Relaxed structures from a DFT study of gaseous MnCl2; name: manganese dichloride

They can include metastable forms and fragments. An ion may have rearranged or come apart. Learned potentials proposed many of the starting structures.

The neutral form of MnCl2 (2 Cl and 1 Mn atoms, sextet), relaxed in ωB97X-D3(BJ):
3
pbc="F F F"
Mn 0 0 0
Cl 2.042 -0.185 0.749
Cl -2.042 0.185 -0.749

The cation of MnCl2 (2 Cl and 1 Mn atoms, charge +1, quintet), relaxed in ωB97X-D3(BJ):
3
pbc="F F F"
Mn 0.281 0.006 -0.775
Cl 1.412 -0.173 0.949
Cl -1.693 0.167 -0.174

The anion of MnCl2 (2 Cl and 1 Mn atoms, charge -1, quintet), relaxed in ωB97X-D3(BJ):
3
pbc="F F F"
Mn -0.001 -0.005 0.001
Cl 2.084 -0.177 0.781
Cl -2.083 0.181 -0.782
